Relaxed surfaces of HfS2Tl3 (R3m)

Miller indices refer to the conventional cell with roughly a = 3.6 Å, c = 39.9 Å. A slab's termination, or an adsorbate's site, needn't be the most stable one. Unless it was free, the lattice is the bulk crystal's, which may come from another functional.

A (0001) slab (HfS2Tl3), relaxed in r2SCAN+rVV10 with the first atom held:
6
Lattice="3.5515 0 0 -1.7757 3.0756 0 0 0 26.2193" pbc="T T F"
Tl 0 0 13.35
S 0 0 7.501
Hf 0 2.05 8.961
S 1.776 1.025 10.474
Tl 0 2.05 16.044
Tl 0 0 18.718
